Relaxed surfaces of Nb3B4 (Immm)

Miller indices refer to the conventional cell with roughly a = 3.2 Å, b = 3.3 Å, c = 14.2 Å. A slab's termination, or an adsorbate's site, needn't be the most stable one. Unless it was free, the lattice is the bulk crystal's, which may come from another functional.

A (001) slab (8 B and 6 Nb atoms), relaxed in RPBE:
14
Lattice="3.1642 0 0 0 3.3231 0 0 0 27.1189" pbc="T T F"
Nb 1.582 0 7.448
B 0 1.662 8.151
B 1.582 1.662 9.067
Nb 0 0 10.013
B 1.582 1.662 10.924
B 0 1.662 11.887
Nb 1.582 0 12.639
Nb 0 1.662 14.48
B 1.582 0 15.232
B 0 0 16.195
Nb 1.582 1.662 17.106
B 0 0 18.052
B 1.582 0 18.968
Nb 0 1.662 19.671

A (001) slab with CO added as an adsorbate (32 B, 1 C, 24 Nb and 1 O atoms), relaxed in RPBE with the first 40 atoms held:
58
Lattice="0 6.6461 0 -6.3284 -3.3231 0 0 0 27.1189" pbc="T T F"
Nb -4.746 0 6.198
Nb -1.582 0 6.198
Nb -4.746 3.323 6.198
Nb -1.582 3.323 6.198
B -3.164 -1.662 6.901
B -3.164 1.662 6.901
B 0 1.662 6.901
B 0 4.985 6.901
B -4.746 -1.662 7.817
B -4.746 1.662 7.817
B -1.582 1.662 7.817
B -1.582 4.985 7.817
Nb -3.164 0 8.763
Nb 0 0 8.763
Nb -3.164 3.323 8.763
Nb 0 3.323 8.763
B -4.746 -1.662 9.674
B -4.746 1.662 9.674
B -1.582 1.662 9.674
B -1.582 4.985 9.674
B -3.164 -1.662 10.637
B -3.164 1.662 10.637
B 0 1.662 10.637
B 0 4.985 10.637
Nb -4.746 0 11.389
Nb -1.582 0 11.389
Nb -4.746 3.323 11.389
Nb -1.582 3.323 11.389
Nb -3.164 -1.662 13.23
Nb -3.164 1.662 13.23
Nb 0 1.662 13.23
Nb 0 4.985 13.23
B -4.746 0 13.982
B -1.582 0 13.982
B -4.746 3.323 13.982
B -1.582 3.323 13.982
B -3.164 0 14.945
B 0 0 14.945
B -3.164 3.323 14.945
B 0 3.323 14.945
Nb -4.756 -1.666 15.845
Nb -1.582 1.639 15.846
Nb -4.737 1.657 15.845
Nb -1.582 5.011 15.857
B -6.293 0.003 16.765
B -3.168 -0.009 16.829
B -6.324 3.314 16.829
B -3.2 3.326 16.765
B -1.582 3.32 17.585
B -1.582 0.031 17.715
B -4.735 -0.012 17.761
B -4.757 3.312 17.761
Nb -3.119 1.725 18.449
Nb -0.046 1.725 18.449
Nb -3.097 4.923 18.469
Nb -0.067 4.923 18.469
C -1.581 3.197 19.298
O -1.582 4.412 20.021
